Relaxed structures: La3Sn4Bi

In La3Sn4Bi, one Bi atom in 4 was replaced by Ge or Sb. All runs used one cell of 32 atoms, in which the atoms and the lattice relaxed.

La3Sn4Bi (I4/mcm), relaxed in r2SCAN:
{"group": "I4/mcm", "cell": {"a": 8.78, "c": 12.658}, "sites": [["Bi", "4c", 0, 0, 0], ["La", "4a", 0, 0, 0.25], ["La", "8h", 0.1613, 0.3387, 0.5], ["Sn", "16l", 0.1387, 0.3613, 0.1814]]}

La3Sn4Bi (I4/mcm), relaxed in PBEsol:
{"group": "I4/mcm", "cell": {"a": 8.641, "c": 12.446}, "sites": [["Bi", "4c", 0, 0, 0], ["La", "4a", 0, 0, 0.25], ["La", "8h", 0.1591, 0.3409, 0.5], ["Sn", "16l", 0.1413, 0.3587, 0.1803]]}

La3Sn4Bi (I4/mcm), relaxed in HSE06:
{"group": "I4/mcm", "cell": {"a": 8.737, "c": 12.628}, "sites": [["Bi", "4c", 0, 0, 0], ["La", "4a", 0, 0, 0.25], ["La", "8h", 0.1615, 0.3385, 0.5], ["Sn", "16l", 0.139, 0.361, 0.1811]]}

Ge substituting for Bi in La3Sn4Bi (I4/mcm), 1 in 4, relaxed in r2SCAN:
{"group": "P4/m", "cell": {"a": 8.761, "c": 12.538}, "sites": [["Bi", "1b", 0, 0, 0.5], ["Bi", "1c", 0.5, 0.5, 0], ["Bi", "1d", 0.5, 0.5, 0.5], ["Ge", "1a", 0, 0, 0], ["La", "2g", 0, 0, 0.24], ["La", "2h", 0.5, 0.5, 0.2492], ["La", "4j", 0.1542, 0.6761, 0], ["La", "4k", 0.1604, 0.3389, 0.5], ["Sn", "8l", 0.1383, 0.6408, 0.3178], ["Sn", "8l", 0.1396, 0.3635, 0.1808]]}

Ge substituting for Bi in La3Sn4Bi (I4/mcm), 1 in 4, relaxed in PBEsol:
{"group": "P4/m", "cell": {"a": 8.619, "c": 12.328}, "sites": [["Bi", "1b", 0, 0, 0.5], ["Bi", "1c", 0.5, 0.5, 0], ["Bi", "1d", 0.5, 0.5, 0.5], ["Ge", "1a", 0, 0, 0], ["La", "2g", 0, 0, 0.2406], ["La", "2h", 0.5, 0.5, 0.2496], ["La", "4j", 0.1526, 0.6724, 0], ["La", "4k", 0.1585, 0.3416, 0.5], ["Sn", "8l", 0.1409, 0.6437, 0.319], ["Sn", "8l", 0.1422, 0.3613, 0.1794]]}

Ge substituting for Bi in La3Sn4Bi (I4/mcm), 1 in 4, relaxed in HSE06:
{"group": "P4/m", "cell": {"a": 8.717, "c": 12.506}, "sites": [["Bi", "1b", 0, 0, 0.5], ["Bi", "1c", 0.5, 0.5, 0], ["Bi", "1d", 0.5, 0.5, 0.5], ["Ge", "1a", 0, 0, 0], ["La", "2g", 0, 0, 0.2402], ["La", "2h", 0.5, 0.5, 0.2492], ["La", "4j", 0.1545, 0.6755, 0], ["La", "4k", 0.1606, 0.3387, 0.5], ["Sn", "8l", 0.1387, 0.6414, 0.318], ["Sn", "8l", 0.1401, 0.363, 0.1805]]}

Sb substituting for Bi in La3Sn4Bi (I4/mcm), 1 in 4, relaxed in r2SCAN:
{"group": "P4/m", "cell": {"a": 8.773, "c": 12.635}, "sites": [["Bi", "1b", 0, 0, 0.5], ["Bi", "1c", 0.5, 0.5, 0], ["Bi", "1d", 0.5, 0.5, 0.5], ["La", "2g", 0, 0, 0.2475], ["La", "2h", 0.5, 0.5, 0.2498], ["La", "4j", 0.1594, 0.6655, 0], ["La", "4k", 0.1611, 0.3387, 0.5], ["Sb", "1a", 0, 0, 0], ["Sn", "8l", 0.1385, 0.6393, 0.3186], ["Sn", "8l", 0.139, 0.3622, 0.1813]]}

Sb substituting for Bi in La3Sn4Bi (I4/mcm), 1 in 4, relaxed in PBEsol:
{"group": "P4/m", "cell": {"a": 8.632, "c": 12.424}, "sites": [["Bi", "1b", 0, 0, 0.5], ["Bi", "1c", 0.5, 0.5, 0], ["Bi", "1d", 0.5, 0.5, 0.5], ["La", "2g", 0, 0, 0.2474], ["La", "2h", 0.5, 0.5, 0.2498], ["La", "4j", 0.1572, 0.6635, 0], ["La", "4k", 0.159, 0.3409, 0.5], ["Sb", "1a", 0, 0, 0], ["Sn", "8l", 0.1411, 0.642, 0.3197], ["Sn", "8l", 0.1416, 0.3598, 0.1802]]}

Sb substituting for Bi in La3Sn4Bi (I4/mcm), 1 in 4, relaxed in HSE06:
{"group": "P4/m", "cell": {"a": 8.728, "c": 12.607}, "sites": [["Bi", "1b", 0, 0, 0.5], ["Bi", "1c", 0.5, 0.5, 0], ["Bi", "1d", 0.5, 0.5, 0.5], ["La", "2g", 0, 0, 0.2474], ["La", "2h", 0.5, 0.5, 0.2498], ["La", "4j", 0.1595, 0.6658, 0], ["La", "4k", 0.1613, 0.3384, 0.5], ["Sb", "1a", 0, 0, 0], ["Sn", "8l", 0.1388, 0.6397, 0.3188], ["Sn", "8l", 0.1394, 0.3618, 0.1811]]}
